Relaxed structures from a DFT study of N on O's site in Al2O3 (C2/m); on the O site with 3 Al at a mean 1.79 Å

They can include metastable forms, forms that only their symmetry keeps from distorting, and reference structures, such as a clean host or a free molecule. Many lattices were held, and may come from another functional. Learned potentials proposed many of the starting structures, and made any amorphous part.

A supercell with the defect (76 Al, 1 N and 113 O atoms, net moment 1 μB), relaxed in HSE06:
190
Lattice="1.3533 11.64 -5.4554 -10.4556 5.82 -5.4297 3.1978 7.275 10.8979" pbc="T T T"
Al -8.433 14.55 -9.272
Al -8.438 17.462 -9.27
O -8.034 11.64 -7.563
O -8.034 14.552 -7.564
O -8.034 17.463 -7.564
Al -5.22 13.116 -7.058
Al -5.219 16.014 -7.056
O -4.286 11.666 -6.772
O -4.28 14.564 -6.767
Al -8.353 10.187 -6.426
Al -8.344 13.098 -6.428
Al -2.438 14.555 -6.443
Al -8.342 16.007 -6.428
O -6.532 10.204 -5.797
O -0.599 11.65 -5.814
O -6.512 13.102 -5.806
O -6.51 16.009 -5.806
O -6.51 18.918 -5.806
O -8.503 8.732 -5.063
O -2.568 10.202 -5.07
O -8.504 11.648 -5.062
O -2.591 13.101 -5.079
O -8.498 14.554 -5.065
O -2.592 16.008 -5.081
Al -0.758 13.097 -4.455
Al -6.667 5.821 -4.443
Al -6.673 8.732 -4.45
Al -0.751 10.192 -4.447
Al -6.668 11.643 -4.441
Al -6.664 14.552 -4.442
Al -6.662 17.46 -4.442
Al -6.661 20.37 -4.442
O -4.806 8.73 -4.191
O 1.087 10.185 -4.128
O -4.822 11.641 -4.126
O 1.085 13.098 -4.129
O -4.821 14.551 -4.121
O -4.819 17.459 -4.122
Al -3.878 7.271 -3.847
Al -3.879 10.19 -3.848
Al -3.886 13.096 -3.835
Al -3.884 16.005 -3.832
O -6.974 4.368 -3.307
O -6.966 7.281 -3.307
O -1.06 8.73 -3.318
O -6.965 10.182 -3.307
O -1.06 11.646 -3.313
O -6.972 13.096 -3.306
O -1.066 14.553 -3.318
O -6.971 16.005 -3.306
O -6.966 18.914 -3.308
O -6.965 21.825 -3.307
O -3.483 4.37 -2.126
O -3.491 7.281 -2.136
O -3.491 10.182 -2.136
O -3.483 13.094 -2.127
O -3.482 16.003 -2.125
O -3.48 18.913 -2.127
Al -0.664 5.821 -1.608
Al -6.571 7.279 -1.599
Al -0.662 8.732 -1.611
Al -6.571 10.187 -1.599
Al -0.661 11.642 -1.609
Al -6.571 13.096 -1.599
Al -0.666 14.55 -1.611
Al -6.569 16.005 -1.599
Al -0.668 17.457 -1.612
Al -6.57 18.913 -1.599
Al -6.561 21.824 -1.602
O 0.266 4.364 -1.319
O -5.635 5.826 -1.313
O 0.27 7.276 -1.321
O -5.633 8.733 -1.319
O 0.272 10.187 -1.32
O -5.636 11.641 -1.313
O 0.271 13.098 -1.318
O -5.635 14.549 -1.312
O 0.267 16.004 -1.31
O -5.633 17.458 -1.313
O -5.632 20.367 -1.313
Al -3.793 5.824 -0.993
Al -3.792 8.731 -0.994
Al -3.794 11.639 -0.994
Al 2.112 13.097 -0.997
Al -3.792 14.548 -0.989
Al -3.792 17.459 -0.989
Al -3.792 20.368 -0.99
O -1.958 2.915 -0.362
O -1.96 5.825 -0.365
O -1.959 8.731 -0.368
O -7.862 10.185 -0.35
O -1.959 11.638 -0.367
O -7.863 13.093 -0.35
O -1.958 14.549 -0.363
O -1.958 17.457 -0.363
O -3.946 7.276 0.37
O -3.946 10.183 0.368
O 1.959 11.642 0.365
O -3.947 13.09 0.369
O 1.957 14.553 0.367
O -3.947 16.003 0.375
O -3.946 18.917 0.371
O -3.947 21.825 0.373
Al -2.114 4.366 0.999
Al -2.114 7.275 0.997
Al -2.113 10.182 0.995
Al -8.014 11.64 1.013
Al -2.113 13.089 0.994
Al -2.12 16.004 1.004
Al -2.111 18.92 0.994
O -0.273 4.369 1.327
O -0.273 7.279 1.325
O -6.17 8.729 1.331
O -0.271 10.186 1.323
O -6.171 11.639 1.334
O -0.27 13.095 1.327
O -6.17 14.548 1.336
O -6.169 17.458 1.338
O -0.269 18.915 1.326
O -6.167 20.368 1.339
O -0.278 16.005 1.364
Al 0.662 2.914 1.616
Al 0.661 5.824 1.615
Al -5.237 7.274 1.622
Al 0.666 8.731 1.613
Al -5.236 10.184 1.621
Al 0.666 11.64 1.614
Al -5.235 13.094 1.623
Al 0.669 14.546 1.621
Al -5.236 16.003 1.628
Al 0.67 17.463 1.621
Al -5.233 18.913 1.625
O -2.422 5.82 2.136
O -2.425 8.728 2.133
O -2.426 11.633 2.132
O -2.437 14.537 2.126
O -2.437 17.472 2.126
O -2.425 20.376 2.133
O 1.066 2.913 3.322
O 1.066 5.819 3.321
O 1.07 8.727 3.32
O -4.837 10.183 3.329
O 1.072 11.635 3.32
O -4.836 13.094 3.332
O 1.104 14.538 3.318
O -4.839 16.005 3.337
O 1.103 17.472 3.318
O 1.071 20.376 3.319
Al -2.02 8.722 3.84
Al -2.021 11.62 3.839
Al -2.06 14.504 3.839
Al -2.06 17.506 3.839
O -1.084 7.27 4.132
O -1.082 10.172 4.13
O -6.987 11.642 4.144
O -1.087 13.069 4.126
O -6.992 14.55 4.145
N -1.072 16.005 4.157
Al 0.758 4.366 4.46
Al 0.759 7.274 4.457
Al 0.761 10.182 4.457
Al -5.147 11.639 4.468
Al 0.759 13.093 4.457
Al -5.156 14.547 4.471
Al 0.809 16.005 4.461
Al 0.759 18.918 4.456
O -3.311 8.728 5.09
O 2.595 10.18 5.08
O -3.314 11.634 5.09
O 2.601 13.085 5.084
O -3.334 14.533 5.101
O 2.61 16.004 5.085
O 0.604 5.817 5.821
O 0.606 8.727 5.819
O 0.607 11.635 5.819
O -5.306 13.091 5.833
O 0.63 14.532 5.828
Al 2.442 8.729 6.442
Al 2.444 11.639 6.442
Al -3.466 10.188 6.452
Al 2.449 14.543 6.451
O -1.624 10.185 6.777
O -1.623 13.095 6.772
Al -0.687 8.731 7.068
Al -0.688 11.64 7.064
O 2.135 7.275 7.577
O 2.133 10.184 7.578
O 2.139 13.09 7.584
Al 2.529 7.274 9.286
Al 2.53 10.185 9.286
